Relaxed structures from a DFT study of an ordered monolayer of the alkyne C6H10 (R-C≡CH → RCC* + ½ H2, R = butyl) on bare Co(0001)

They can include metastable forms, forms that only their symmetry keeps from distorting, and reference structures, such as a clean host or a free molecule. Many lattices were held, and may come from another functional. Learned potentials proposed many of the starting structures, and made any amorphous part.

A free molecule (6 C and 10 H atoms), relaxed in rev-vdW-DF2:
16
pbc="F F F"
C -0.543 0.004 -3.604
C 0.053 0.004 -2.552
C 0.73 0.003 -1.263
C -0.244 0.002 -0.07
C 0.481 -0.003 1.275
C -0.481 -0.004 2.462
H -1.06 0.005 -4.54
H 1.391 -0.881 -1.198
H 1.392 0.885 -1.196
H -0.902 -0.881 -0.146
H -0.899 0.887 -0.142
H 1.144 0.879 1.335
H 1.143 -0.886 1.33
H 0.059 -0.008 3.42
H -1.134 -0.892 2.441
H -1.129 0.886 2.447

A slab (12 C, 28 Co and 18 H atoms, net moment 42.6 μB), relaxed in rev-vdW-DF2 with the first 14 atoms held:
58
Lattice="-8.6217 -2.1333 0 0 -4.2666 0 0 0 30" pbc="T T F"
Co -6.158 -4.978 1
Co -3.695 -4.978 1
Co -7.39 -2.844 1
Co -4.927 -2.844 1
Co -2.463 -2.844 1
Co 0 -2.844 1
Co -1.232 -0.711 1
Co -7.39 -5.689 3.001
Co -6.158 -3.556 3.001
Co -3.695 -3.555 3.001
Co -1.232 -3.555 3.001
Co -4.927 -1.422 3.001
Co -2.463 -1.422 3.001
Co 0 -1.422 3.001
Co -6.138 -4.981 5.011
Co -3.705 -4.987 5.046
Co -7.39 -2.852 5.013
Co -2.454 -2.855 5.014
Co -4.921 -2.82 5.038
Co -0.002 -2.838 5.025
Co -1.217 -0.711 4.998
Co -7.45 -5.723 6.948
Co -2.422 -1.382 6.936
Co -8.588 -3.572 7.008
Co -3.743 -3.575 6.967
Co -1.213 -3.596 7.002
Co -6.167 -3.52 6.958
Co -4.84 -1.46 7.234
C -6.198 -4.985 8.198
C -2.417 -2.871 8.166
C -7.359 -4.328 8.498
C -3.45 -2.076 8.605
H -0.256 -1.162 9.637
C -8.007 -3.956 9.808
H -3.047 -4.823 9.979
C -3.614 -1.506 9.998
H -4.662 -1.222 10.178
H -8.414 -4.885 10.256
H -6.613 -2.38 10.294
C -7.026 -3.285 10.776
H -6.165 -3.96 10.944
H -2.125 -2.826 10.859
C -3.095 -2.377 11.147
H -3.792 -3.215 11.321
H -8.526 -2.238 11.927
C -7.677 -2.925 12.111
H -2.195 -0.759 12.245
C -2.922 -1.568 12.433
H -8.117 -3.833 12.563
H -6.26 -5.63 12.668
H -3.876 -1.065 12.68
C -6.696 -2.284 13.091
H -5.863 -2.969 13.322
H -1.508 -2.911 13.418
C -2.462 -2.397 13.631
H -3.202 -3.17 13.894
H -7.185 -2.018 14.042
H -2.308 -1.763 14.519

A slab (12 C, 28 Co and 18 H atoms, net moment 42.4 μB), relaxed in rev-vdW-DF2 with the first 14 atoms held:
58
Lattice="-8.6217 -2.1333 0 0 -4.2666 0 0 0 30" pbc="T T F"
Co -6.158 -4.978 1
Co -3.695 -4.978 1
Co -7.39 -2.844 1
Co -4.927 -2.844 1
Co -2.463 -2.844 1
Co 0 -2.844 1
Co -1.232 -0.711 1
Co -7.39 -5.689 3.001
Co -6.158 -3.556 3.001
Co -3.695 -3.555 3.001
Co -1.232 -3.555 3.001
Co -4.927 -1.422 3.001
Co -2.463 -1.422 3.001
Co 0 -1.422 3.001
Co -8.617 -4.96 4.989
Co -6.146 -4.975 5.012
Co -3.676 -4.992 5.041
Co -7.406 -2.835 5.023
Co -4.934 -2.821 4.99
Co -2.459 -2.821 5.029
Co -1.25 -0.721 5.052
Co -6.082 -3.567 6.944
Co -3.724 -3.598 6.937
Co -1.194 -3.511 6.928
Co -7.376 -5.617 6.967
Co -8.605 -3.556 7.006
Co -4.945 -1.447 7.002
Co -2.448 -1.445 7.344
C -7.398 -2.867 8.201
C -2.477 -4.092 8.261
C -6.239 -2.22 8.502
C -2.009 -2.866 8.689
H -4.695 -1.193 9.591
C -5.552 -1.862 9.79
H -0.524 -1.82 9.807
C -1.344 -2.534 10.003
H -5.113 -2.795 10.199
H -6.926 -4.572 10.403
H -0.88 -3.465 10.385
H -2.742 -1.035 10.687
C -6.472 -5.485 10.833
H -7.31 -1.906 11.055
C -2.257 -1.946 11.083
H -3.069 -2.659 11.322
H -4.881 -4.453 11.862
C -5.7 -5.154 12.11
H -0.654 -0.908 12.078
C -1.466 -1.61 12.347
H -5.204 -1.805 12.477
H -0.964 -2.524 12.714
H -7.042 -3.624 12.904
H -2.801 -4.342 13.143
C -6.559 -4.562 13.224
H -7.358 -5.26 13.526
C -2.31 -1.008 13.469
H -3.101 -1.704 13.792
H -5.954 -4.341 14.118
H -1.693 -0.771 14.35

A slab (12 C, 28 Co and 18 H atoms, net moment 43.1 μB), relaxed in rev-vdW-DF2 with the first 14 atoms held:
58
Lattice="-8.6217 -2.1333 0 0 -4.2666 0 0 0 30" pbc="T T F"
Co -6.158 -4.978 1
Co -3.695 -4.978 1
Co -7.39 -2.844 1
Co -4.927 -2.844 1
Co -2.463 -2.844 1
Co 0 -2.844 1
Co -1.232 -0.711 1
Co -7.39 -5.689 3.001
Co -6.158 -3.556 3.001
Co -3.695 -3.555 3.001
Co -1.232 -3.555 3.001
Co -4.927 -1.422 3.001
Co -2.463 -1.422 3.001
Co 0 -1.422 3.001
Co -6.163 -4.977 5.021
Co -3.695 -4.963 4.991
Co -2.445 -2.855 5.05
Co -0.007 -2.856 5.046
Co -7.383 -2.828 5.008
Co -4.907 -2.838 5.03
Co -1.233 -0.696 5.023
Co -2.499 -1.385 6.941
Co -7.337 -5.699 7.027
Co -8.587 -3.558 6.954
Co -6.218 -3.554 6.958
Co -3.699 -3.557 7.02
Co -4.923 -1.348 6.976
Co -1.211 -3.608 7.233
C -4.903 -2.866 8.225
C -1.229 -2.078 8.233
C -6.036 -2.182 8.541
C -1.385 -0.797 8.663
H -7.447 -5.301 9.698
C -6.654 -1.789 9.859
C -1.608 -4.502 10.047
H -2.598 -4.006 10.042
H -0.886 -3.687 10.2
H -7.162 -2.684 10.274
H -5.128 -4.634 10.441
C -5.637 -5.516 10.875
H -4.85 -2.011 11.041
H -2.344 -1.933 11.193
H -0.578 -1.793 11.154
C -1.513 -1.205 11.228
H -7.103 -4.404 12.009
C -6.303 -5.144 12.202
H -2.447 -4.09 12.596
H -0.69 -3.987 12.552
H -6.809 -1.769 12.62
C -1.53 -0.438 12.551
H -4.825 -3.676 12.849
C -5.327 -4.579 13.234
H -4.545 -5.314 13.486
H -0.518 -1.912 13.81
C -1.444 -1.312 13.801
H -2.291 -2.015 13.863
H -5.841 -4.305 14.169
H -1.453 -0.698 14.715

A slab (6 C, 16 Co and 9 H atoms, net moment 25.3 μB), relaxed in rev-vdW-DF2 with the first 8 atoms held:
31
Lattice="2.4633 4.2666 0 -4.9267 0 0 0 0 30" pbc="T T F"
Co -2.463 1.422 1
Co 0 1.422 1
Co -1.232 3.555 1
Co 1.232 3.555 1
Co -3.695 0.711 3.001
Co -1.232 0.711 3.001
Co -2.463 2.844 3.001
Co 0 2.844 3.001
Co -2.451 1.419 4.998
Co -0.005 1.428 5.036
Co -1.228 3.555 5.016
Co 1.226 3.562 5.035
Co -1.194 0.688 7.023
Co -3.688 0.785 6.957
Co -2.532 2.802 6.961
Co -0.006 2.85 7.027
C -1.231 3.546 8.196
C -2.372 4.243 8.487
H -1.26 1.206 9.641
C -0.472 0.448 9.802
H -3.725 1.774 10.092
H 1.501 3.859 10.302
C -4.287 1.027 10.685
H -3.565 0.221 10.918
H -0.514 2.53 11.711
C 0.117 1.66 11.971
H -3.002 2.804 12.416
H -0.549 0.949 12.492
C -3.683 2.091 12.911
H -3.079 1.223 13.223
H 0.852 2.573 13.82

A slab (6 C, 16 Co and 9 H atoms, net moment 24.9 μB), relaxed in rev-vdW-DF2 with the first 8 atoms held:
31
Lattice="-4.9267 0 0 0 -4.2666 0 0 0 30" pbc="T T F"
Co -2.463 -2.844 1
Co 0 -2.844 1
Co -3.695 -0.711 1
Co -1.232 -0.711 1
Co -3.695 -3.555 3.001
Co -1.232 -3.555 3.001
Co -2.463 -1.422 3.001
Co 0 -1.422 3.001
Co -2.469 -2.861 5.019
Co -4.913 -2.846 5.027
Co -3.707 -0.714 5.013
Co -1.234 -0.729 5.016
Co -3.691 -3.591 7.016
Co -1.15 -3.58 6.953
Co -2.473 -1.376 6.964
Co -0.034 -1.429 6.998
C -2.486 -2.886 8.203
C -1.336 -2.212 8.484
H -4.703 -1.119 9.478
C -0.637 -1.766 9.737
H -2.222 -0.348 10.13
H -0.203 -2.666 10.216
C -1.571 -1.03 10.708
H -3.054 -2.586 10.922
H -0.957 -0.394 11.367
C -2.417 -1.96 11.571
H -1.746 -2.657 12.106
H -3.918 -0.464 12.087
C -3.272 -1.204 12.585
H -3.917 -1.886 13.162
H -2.638 -0.653 13.3

A slab (16 Co atoms, net moment 26.6 μB), relaxed in rev-vdW-DF2 with the first 8 atoms held:
16
Lattice="-4.9267 0 0 0 -4.2666 0 0 0 30" pbc="T T F"
Co -2.463 -2.844 1
Co 0 -2.844 1
Co -3.695 -0.711 1
Co -1.232 -0.711 1
Co -3.695 -3.556 3.001
Co -1.232 -3.556 3.001
Co -2.463 -1.422 3.001
Co 0 -1.422 3.001
Co -4.926 -2.845 5.043
Co -2.463 -2.845 5.042
Co -3.694 -0.711 5.043
Co -1.231 -0.712 5.042
Co -3.694 -3.557 6.98
Co -1.231 -3.557 6.979
Co -2.462 -1.424 6.98
Co 0 -1.425 6.98

A slab (6 C, 16 Co and 9 H atoms, net moment 25.4 μB), relaxed in rev-vdW-DF2 with the first 8 atoms held:
31
Lattice="2.4633 4.2666 0 -4.9267 0 0 0 0 30" pbc="T T F"
Co -2.463 1.422 1
Co 0 1.422 1
Co -1.232 3.555 1
Co 1.232 3.555 1
Co -3.695 0.711 3.001
Co -1.232 0.711 3.001
Co -2.463 2.844 3.001
Co 0 2.844 3.001
Co -2.457 1.425 5.038
Co -0.01 1.416 5.004
Co -1.234 3.552 5.02
Co 1.238 3.556 5.042
Co -1.267 0.688 7.025
Co -3.697 0.787 6.962
Co -2.451 2.847 7.033
Co 0.065 2.804 6.972
C -1.24 3.557 8.213
C -0.088 4.222 8.51
H -0.811 0.541 9.628
C -1.882 0.341 9.806
H -2.32 1.303 10.133
H 0.64 2.55 10.494
H -1.726 3.327 10.741
C 0.409 3.552 10.908
C -0.985 3.556 11.527
H 1.154 3.745 11.699
H -3.675 0.313 11.882
H -0.888 1.543 12.362
C -1.118 2.57 12.686
H -2.136 2.568 13.107
H -0.42 2.823 13.502

A slab (6 C, 20 Co and 9 H atoms, net moment 31.3 μB), relaxed in rev-vdW-DF2 with the first 10 atoms held:
35
Lattice="-6.1583 -2.1333 0 0 -4.2666 0 0 0 30" pbc="T T F"
Co -3.695 -4.978 1
Co -4.927 -2.844 1
Co -2.463 -2.844 1
Co 0 -2.844 1
Co -1.232 -0.711 1
Co -4.927 -5.689 3.001
Co -3.695 -3.555 3.001
Co -1.232 -3.555 3.001
Co -2.463 -1.422 3.001
Co 0 -1.422 3.001
Co -6.155 -4.979 5.032
Co -3.702 -4.985 5.028
Co -4.931 -2.835 5.033
Co -2.455 -2.848 5.034
Co -1.228 -0.703 5.017
Co -4.908 -5.721 7.048
Co -3.786 -3.582 6.982
Co -1.194 -3.57 7.024
Co -2.466 -1.365 6.973
Co -0.01 -1.436 6.95
C -2.433 -2.875 8.176
C -3.578 -2.223 8.553
H -0.045 -3.866 9.631
C -4.062 -1.881 9.947
H -5.645 -3.363 10.01
H -3.957 -5.056 10.092
C -5.499 -2.296 10.273
H -3.372 -2.358 10.669
H -1.84 -3.99 11.458
C -5.848 -2.071 11.745
H -1.324 -1.379 11.842
H -5.671 -5.277 12.005
C -1.135 -4.582 12.066
H -5.157 -2.658 12.381
H -1.376 -4.414 13.127

A slab (6 C, 20 Co and 9 H atoms, net moment 31.1 μB), relaxed in rev-vdW-DF2 with the first 10 atoms held:
35
Lattice="-6.1583 -2.1333 0 0 -4.2666 0 0 0 30" pbc="T T F"
Co -3.695 -4.978 1
Co -4.927 -2.844 1
Co -2.463 -2.844 1
Co 0 -2.844 1
Co -1.232 -0.711 1
Co -4.927 -5.689 3.001
Co -3.695 -3.555 3.001
Co -1.232 -3.555 3.001
Co -2.463 -1.422 3.001
Co 0 -1.422 3.001
Co -6.146 -4.984 5.027
Co -3.691 -4.981 5.031
Co -4.92 -2.837 5.014
Co -2.467 -2.836 5.029
Co -1.236 -0.723 5.021
Co -3.703 -3.571 6.945
Co -4.884 -5.711 7.026
Co -1.313 -3.582 6.967
Co -6.155 -3.503 6.963
Co -2.449 -1.451 7.032
C -6.117 -5.014 8.177
C -1.117 -2.22 8.496
H -2.538 -1.118 9.699
C -1.68 -1.803 9.831
H -0.199 -0.266 10.172
H -2.084 -2.707 10.329
C -0.601 -1.149 10.703
H -5.91 -3.986 10.797
H -1.944 -4.304 11.984
C -1.103 -0.749 12.088
H -5.74 -5.63 12.451
H -1.519 -1.636 12.601
C -6.155 -2.261 12.939
H -5.324 -2.973 13.082
H -0.362 -4.099 13.934

A slab (6 C, 20 Co and 9 H atoms, net moment 31.6 μB), relaxed in rev-vdW-DF2 with the first 10 atoms held:
35
Lattice="-6.1583 -2.1333 0 0 -4.2666 0 0 0 30" pbc="T T F"
Co -3.695 -4.978 1
Co -4.927 -2.844 1
Co -2.463 -2.844 1
Co 0 -2.844 1
Co -1.232 -0.711 1
Co -4.927 -5.689 3.001
Co -3.695 -3.555 3.001
Co -1.232 -3.555 3.001
Co -2.463 -1.422 3.001
Co 0 -1.422 3.001
Co -6.157 -4.969 5.019
Co -3.693 -4.984 5.029
Co -4.936 -2.846 5.041
Co -2.459 -2.837 5.029
Co -1.23 -0.714 5.039
Co -1.217 -3.565 6.948
Co -4.922 -5.645 6.993
Co -3.614 -3.566 6.983
Co -2.47 -1.44 7.014
Co -0.029 -1.441 7.044
C -4.976 -2.914 8.257
C -3.835 -2.247 8.555
H -2.566 -5.054 9.436
H -1.519 -3.103 9.764
C -3.141 -1.673 9.761
H -3.919 -5.557 10.452
C -2.173 -2.602 10.505
H -0.749 -1.046 10.906
H -2.733 -3.392 11.035
C -1.3 -1.811 11.482
H -5.806 -5.361 11.57
H -1.946 -1.262 12.192
C -0.301 -2.667 12.259
H -5.816 -4.175 12.899
H -0.808 -3.4 12.908
